Relaxed structures: GaSb/In0.0625Al0.1875Ga0.75As0.375Sb0.625 on In0.85Ga0.15As(001)

Each layer is strained to the substrate's lattice, and an alloy is one quasirandom cell.

Bulk GaSb, strained in its (001) plane (GaSb), relaxed in r2SCAN+rVV10:
{"group": "I-4m2", "cell": {"a": 4.257, "c": 6.187}, "sites": [["Ga", "2d", 0, 0.5, 0.75], ["Sb", "2b", 0, 0, 0.5]]}

Bulk In0.0625Al0.1875Ga0.75As0.375Sb0.625, strained in its (001) plane (3 Al, 6 As, 12 Ga, 1 In and 10 Sb atoms), relaxed in r2SCAN+rVV10:
32
Lattice="8.515 0 0 0 8.515 0 0 0 11.8447" pbc="T T T"
Ga 4.265 8.404 0.605
Ga 8.506 8.404 0.603
Ga 8.406 4.349 0.704
Ga 4.369 4.355 0.708
Sb 2.144 4.287 2.139
As 6.375 4.302 2.141
Sb 2.13 8.485 2.152
Sb 6.384 8.486 2.164
Ga 6.37 2.26 3.568
Ga 6.368 6.269 3.624
Ga 2.152 2.142 3.669
Al 2.148 6.374 3.733
Sb 8.487 2.253 5.14
Sb 4.297 2.159 5.228
Sb 8.476 6.262 5.166
Sb 4.304 6.362 5.25
In 8.402 8.513 6.737
Ga 4.266 4.27 6.84
Ga 4.377 8.51 6.757
Al 8.508 4.267 6.866
As 2.134 4.297 8.203
As 6.379 4.277 8.204
Sb 2.214 8.501 8.268
As 6.299 8.487 8.286
Ga 6.362 2.144 9.511
Ga 2.143 2.263 9.6
Al 2.14 6.265 9.74
Ga 6.363 6.359 9.655
As 8.483 6.343 11.045
Sb 4.287 2.166 11.088
Sb 8.48 2.151 11.055
As 4.282 6.333 11.067

A superlattice of the two layers (4 Al, 7 As, 43 Ga, 1 In and 41 Sb atoms), relaxed in r2SCAN:
96
Lattice="8.515 0 0 0 8.515 0 0 0 36.3312" pbc="T T T"
Ga 4.285 0.018 0.804
Ga 8.487 0.016 0.804
Ga 4.26 4.239 0.834
Ga 8.511 4.237 0.84
Sb 2.129 0.01 2.323
Sb 6.386 0.012 2.374
Sb 2.129 4.246 2.367
Sb 6.385 4.242 2.377
Ga 2.129 2.117 3.901
Ga 6.387 2.126 3.922
Ga 2.129 6.395 3.88
Ga 6.387 6.385 3.897
Sb 0.005 2.124 5.448
Sb 4.253 2.123 5.447
Sb 0.004 6.388 5.432
Sb 4.254 6.388 5.431
Ga 0.004 4.26 6.977
Ga 4.255 4.26 6.976
Ga 0.002 8.51 6.982
Ga 4.257 8.51 6.981
Sb 2.13 4.258 8.518
Sb 6.386 4.258 8.517
Sb 2.13 8.511 8.519
Sb 6.386 8.511 8.518
Ga 2.131 2.127 10.053
Ga 6.387 2.125 10.057
Ga 2.131 6.385 10.057
Ga 6.387 6.386 10.061
Sb 0.005 2.126 11.594
Sb 4.255 2.125 11.598
Sb 0.005 6.387 11.598
Sb 4.255 6.388 11.602
Ga 0.012 0 13.141
Ga 4.25 0 13.148
Ga 0.002 4.256 13.132
Ga 4.258 4.256 13.136
Sb 2.127 0.004 14.711
Sb 6.392 0.002 14.664
Sb 2.128 4.251 14.673
Sb 6.39 4.253 14.667
Ga 2.127 2.149 16.247
Ga 6.392 2.124 16.205
Ga 2.127 6.365 16.228
Ga 6.393 6.388 16.194
Sb 4.277 6.375 17.746
Sb 4.281 2.138 17.751
Sb 8.496 2.144 17.768
Sb 8.5 6.368 17.764
Ga 4.267 0 19.268
Ga 8.509 0 19.278
Ga 4.355 4.257 19.305
Ga 8.425 4.256 19.345
As 6.367 4.256 20.747
Sb 2.135 0.016 20.807
Sb 6.383 0.011 20.817
Sb 2.157 4.25 20.773
Ga 6.367 2.267 22.235
Ga 6.363 6.26 22.209
Ga 2.156 2.15 22.343
Al 2.152 6.375 22.326
Sb 8.486 2.26 23.79
Sb 8.474 6.256 23.756
Sb 4.304 6.361 23.847
Sb 4.298 2.162 23.881
In 8.401 8.499 25.346
Ga 4.377 8.499 25.374
Ga 4.265 4.283 25.454
Al 8.507 4.282 25.484
As 2.133 4.307 26.809
As 6.377 4.285 26.809
Sb 2.214 8.496 26.878
As 6.299 8.482 26.895
Ga 6.36 2.148 28.106
Ga 2.145 2.269 28.196
Al 2.141 6.263 28.346
Ga 6.36 6.356 28.254
Sb 8.478 2.156 29.642
As 8.479 6.339 29.63
Sb 4.288 2.174 29.687
As 4.282 6.324 29.666
Ga 4.262 8.401 31.026
Ga 8.504 8.401 31.013
Ga 8.398 4.353 31.132
Ga 4.372 4.358 31.168
Sb 2.12 4.293 32.57
As 6.392 4.311 32.606
Sb 2.122 8.478 32.552
Sb 6.387 8.481 32.563
Ga 6.389 2.229 33.98
Ga 2.126 2.13 34.055
Ga 6.389 6.305 34.069
Al 2.124 6.386 34.149
Sb 4.276 2.144 35.57
Sb 8.496 2.142 35.576
Sb 4.285 6.371 35.644
Sb 8.485 6.372 35.65
